Relaxed surfaces of NiMgTa4O12 (Cmmm)

Miller indices refer to the conventional cell with roughly a = 6.7 Å, b = 6.7 Å, c = 9.1 Å. A slab's termination, or an adsorbate's site, needn't be the most stable one. Unless it was free, the lattice is the bulk crystal's, which may come from another functional.

A (100) slab (6 Mg, 6 Ni, 72 O and 24 Ta atoms), relaxed in RPBE:
108
Lattice="11.498 0 0 -3.3561 10.9973 0 0 0 24.4427" pbc="T T F"
O 4.425 0.978 7.519
O 2.035 2.749 7.527
O -0.356 4.518 7.519
O 8.496 6.477 7.519
O 6.106 8.248 7.527
O 3.715 10.017 7.519
Mg 5.748 -0.001 8.64
O 2.096 0.067 8.646
O -0.548 2.024 8.646
O 4.619 3.473 8.646
O 1.973 5.432 8.646
Mg -1.679 5.498 8.64
O 6.167 5.565 8.646
O 3.523 7.523 8.646
O 8.69 8.971 8.646
O 6.044 10.93 8.646
Ta 3.297 1.814 8.671
O 7.05 1.758 8.654
Ta 0.773 3.683 8.671
O 8.518 3.74 8.655
O -0.377 7.257 8.654
Ta 7.368 7.313 8.671
O 1.091 9.238 8.655
Ta 4.844 9.182 8.671
Ni 0 -0.001 8.87
Ni 4.07 5.498 8.87
Ta 9.047 1.814 8.981
Ta 6.521 3.684 8.981
Ta 1.62 7.312 8.981
Ta -0.906 9.183 8.981
O 2.035 2.749 10.14
O 6.106 8.248 10.14
O 4.394 1.003 10.241
O -0.323 4.495 10.241
O 8.465 6.502 10.241
O 3.748 9.994 10.241
O 0 0 10.923
O 9.051 1.811 10.855
O 6.517 3.687 10.855
O 4.071 5.498 10.923
O 1.624 7.31 10.855
O -0.91 9.186 10.855
O 2.49 0.582 12.221
Ta 4.5 0.925 12.221
Ta 10.294 0.892 12.221
O 6.517 1.038 12.221
O -0.17 2.551 12.221
Ni 2.035 2.749 12.221
Mg 7.784 2.749 12.221
O 4.241 2.948 12.221
O 9.052 4.461 12.221
Ta -0.429 4.574 12.221
Ta 5.275 4.607 12.221
O 1.581 4.917 12.221
O 6.56 6.081 12.221
Ta 2.867 6.39 12.221
Ta 8.571 6.423 12.221
O -0.91 6.536 12.221
O 3.901 8.05 12.221
Mg 0.357 8.248 12.221
Ni 6.106 8.248 12.221
O 8.312 8.446 12.221
O 1.625 9.96 12.221
Ta -2.152 10.106 12.221
Ta 3.642 10.073 12.221
O 5.652 10.415 12.221
O 0 0 13.52
O 4.071 5.499 13.52
O 9.052 1.812 13.588
O 6.518 3.688 13.588
O 1.625 7.31 13.588
O -0.909 9.186 13.588
O 4.394 1.003 14.201
O -0.323 4.496 14.201
O 8.465 6.502 14.201
O 3.748 9.994 14.201
O 2.036 2.75 14.302
O 6.107 8.248 14.302
Ta 9.048 1.815 15.462
Ta 6.522 3.685 15.462
Ta 1.621 7.313 15.462
Ta -0.905 9.184 15.462
Ni 0 0.001 15.573
Ni 4.071 5.499 15.573
Mg 5.749 0.001 15.802
O 2.098 0.067 15.797
Ta 3.298 1.815 15.772
O 7.051 1.759 15.788
O -0.548 2.026 15.797
O 4.619 3.474 15.796
Ta 0.773 3.684 15.772
O 8.518 3.741 15.788
O 1.975 5.432 15.796
Mg -1.678 5.499 15.802
O 6.169 5.566 15.797
O -0.376 7.257 15.788
Ta 7.369 7.314 15.772
O 3.523 7.524 15.797
O 8.69 8.973 15.796
O 1.091 9.239 15.788
Ta 4.844 9.183 15.772
O 6.046 10.931 15.796
O 4.427 0.981 16.924
O 2.036 2.75 16.915
O -0.354 4.521 16.924
O 8.498 6.479 16.924
O 6.107 8.248 16.915
O 3.717 10.019 16.924

A (100) slab with H added as an adsorbate (1 H, 6 Mg, 6 Ni, 72 O and 24 Ta atoms), relaxed in RPBE with the first 68 atoms held:
109
Lattice="11.498 0 0 -3.3561 10.9973 0 0 0 24.4427" pbc="T T F"
O 4.425 0.978 6.269
O 2.035 2.749 6.277
O -0.356 4.518 6.269
O 8.496 6.477 6.269
O 6.106 8.248 6.277
O 3.715 10.017 6.269
Mg 5.748 -0.001 7.39
O 2.096 0.067 7.396
Ta 3.297 1.814 7.421
O 7.05 1.758 7.404
O -0.548 2.024 7.396
O 4.619 3.473 7.396
Ta 0.773 3.683 7.421
O 8.518 3.74 7.405
O 1.973 5.432 7.396
Mg -1.679 5.498 7.39
O 6.167 5.565 7.396
O -0.377 7.257 7.404
Ta 7.368 7.313 7.421
O 3.523 7.523 7.396
O 8.69 8.971 7.396
O 1.091 9.238 7.405
Ta 4.844 9.182 7.421
O 6.044 10.93 7.396
Ni 0 -0.001 7.62
Ni 4.07 5.498 7.62
Ta 9.047 1.814 7.731
Ta 6.521 3.684 7.731
Ta 1.62 7.312 7.731
Ta -0.906 9.183 7.731
O 2.035 2.749 8.89
O 6.106 8.248 8.89
O 4.394 1.003 8.991
O -0.323 4.495 8.991
O 8.465 6.502 8.991
O 3.748 9.994 8.991
O 9.051 1.811 9.605
O 6.517 3.687 9.605
O 1.624 7.31 9.605
O -0.91 9.186 9.605
O 0 0 9.673
O 4.071 5.498 9.673
O 2.49 0.582 10.971
Ta 4.5 0.925 10.971
Ta 10.294 0.892 10.971
O 6.517 1.038 10.971
O -0.17 2.551 10.971
Ni 2.035 2.749 10.971
Mg 7.784 2.749 10.971
O 4.241 2.948 10.971
O 9.052 4.461 10.971
Ta -0.429 4.574 10.971
Ta 5.275 4.607 10.971
O 1.581 4.917 10.971
O 6.56 6.081 10.971
Ta 2.867 6.39 10.971
Ta 8.571 6.423 10.971
O -0.91 6.536 10.971
O 3.901 8.05 10.971
Mg 0.357 8.248 10.971
Ni 6.106 8.248 10.971
O 8.312 8.446 10.971
O 1.625 9.96 10.971
Ta -2.152 10.106 10.971
Ta 3.642 10.073 10.971
O 5.652 10.415 10.971
O 0 0 12.27
O 4.071 5.499 12.27
O 9.048 1.81 12.347
O 6.524 3.683 12.35
O 1.621 7.311 12.347
O -0.905 9.18 12.348
O 4.41 0.992 12.964
O -0.318 4.492 12.969
O 8.453 6.512 13.002
O 3.723 10.008 13.008
O 2.05 2.739 13.075
O 6.05 8.301 13.052
Ta 9.072 1.816 14.216
Ta 6.522 3.665 14.22
Ta 1.628 7.295 14.216
Ta -0.885 9.19 14.218
Ni 4.094 5.496 14.388
Ta 4.941 9.106 14.388
Ni -3.35 10.978 14.391
Mg 5.743 0 14.478
Ta 3.316 1.801 14.541
Ta 0.8 3.669 14.536
O 8.542 3.726 14.547
Mg -1.618 5.454 14.547
O 3.54 7.582 14.541
O 1.101 9.234 14.547
O 2.123 0.056 14.575
O 7.064 1.755 14.569
O -0.541 2.014 14.571
O 4.638 3.455 14.573
O 1.987 5.432 14.572
O 6.228 5.555 14.597
O -0.355 7.244 14.55
Ta 7.473 7.24 14.612
O 8.717 8.922 14.597
O 5.987 10.904 14.572
O 4.461 0.96 15.682
O 2.056 2.736 15.688
O -0.325 4.497 15.702
O 6.123 8.24 15.65
O 8.567 6.429 15.771
O 3.668 10.011 15.751
H 3.883 10.33 16.636

A (100) slab with H added as an adsorbate (1 H, 6 Mg, 6 Ni, 72 O and 24 Ta atoms, net moment 0.2 μB), relaxed in RPBE with the first 68 atoms held:
109
Lattice="11.498 0 0 -3.3561 10.9973 0 0 0 24.4427" pbc="T T F"
O 4.425 0.978 6.269
O 2.035 2.749 6.277
O -0.356 4.518 6.269
O 8.496 6.477 6.269
O 6.106 8.248 6.277
O 3.715 10.017 6.269
Mg 5.748 -0.001 7.39
O 2.096 0.067 7.396
Ta 3.297 1.814 7.421
O 7.05 1.758 7.404
O -0.548 2.024 7.396
O 4.619 3.473 7.396
Ta 0.773 3.683 7.421
O 8.518 3.74 7.405
O 1.973 5.432 7.396
Mg -1.679 5.498 7.39
O 6.167 5.565 7.396
O -0.377 7.257 7.404
Ta 7.368 7.313 7.421
O 3.523 7.523 7.396
O 8.69 8.971 7.396
O 1.091 9.238 7.405
Ta 4.844 9.182 7.421
O 6.044 10.93 7.396
Ni 0 -0.001 7.62
Ni 4.07 5.498 7.62
Ta 9.047 1.814 7.731
Ta 6.521 3.684 7.731
Ta 1.62 7.312 7.731
Ta -0.906 9.183 7.731
O 2.035 2.749 8.89
O 6.106 8.248 8.89
O 4.394 1.003 8.991
O -0.323 4.495 8.991
O 8.465 6.502 8.991
O 3.748 9.994 8.991
O 9.051 1.811 9.605
O 6.517 3.687 9.605
O 1.624 7.31 9.605
O -0.91 9.186 9.605
O 0 0 9.673
O 4.071 5.498 9.673
O 2.49 0.582 10.971
Ta 4.5 0.925 10.971
Ta 10.294 0.892 10.971
O 6.517 1.038 10.971
O -0.17 2.551 10.971
Ni 2.035 2.749 10.971
Mg 7.784 2.749 10.971
O 4.241 2.948 10.971
O 9.052 4.461 10.971
Ta -0.429 4.574 10.971
Ta 5.275 4.607 10.971
O 1.581 4.917 10.971
O 6.56 6.081 10.971
Ta 2.867 6.39 10.971
Ta 8.571 6.423 10.971
O -0.91 6.536 10.971
O 3.901 8.05 10.971
Mg 0.357 8.248 10.971
Ni 6.106 8.248 10.971
O 8.312 8.446 10.971
O 1.625 9.96 10.971
Ta -2.152 10.106 10.971
Ta 3.642 10.073 10.971
O 5.652 10.415 10.971
O 0 0 12.27
O 4.071 5.499 12.27
O 9.048 1.831 12.338
O 6.5 3.664 12.339
O 1.606 7.294 12.336
O -0.896 9.19 12.336
O 4.425 0.995 12.995
O -0.317 4.496 12.998
O 8.414 6.449 12.995
O 3.69 9.947 12.989
O 2.079 2.686 13.059
O 6.237 8.449 13.083
Ni 7.375 9.994 13.851
Ta 9.023 1.848 14.217
Ta 6.456 3.638 14.207
Ta 1.569 7.252 14.205
Ta -0.885 9.199 14.214
Ta 3.154 1.846 14.405
Ni 4.018 5.453 14.409
O -0.376 7.213 14.543
O 8.764 8.791 14.536
Mg 2.338 10.994 14.497
O 5.809 10.957 14.535
O 2.292 0.042 14.558
O 6.971 1.769 14.581
O 10.815 2.179 14.62
O 4.559 3.4 14.596
Ta 0.639 3.717 14.622
O 8.429 3.767 14.559
O 1.938 5.389 14.581
O 6.109 5.542 14.59
Mg 9.779 5.516 14.56
Ta 7.337 7.173 14.593
O 3.489 7.497 14.592
O 1.112 9.186 14.556
Ta 4.667 9.152 14.602
O 6.087 8.269 15.644
O 1.977 2.716 15.66
O 4.43 0.95 15.796
O -0.388 4.609 15.788
O 8.459 6.423 15.783
O 3.606 10.02 15.767
H 4.827 1.425 16.538
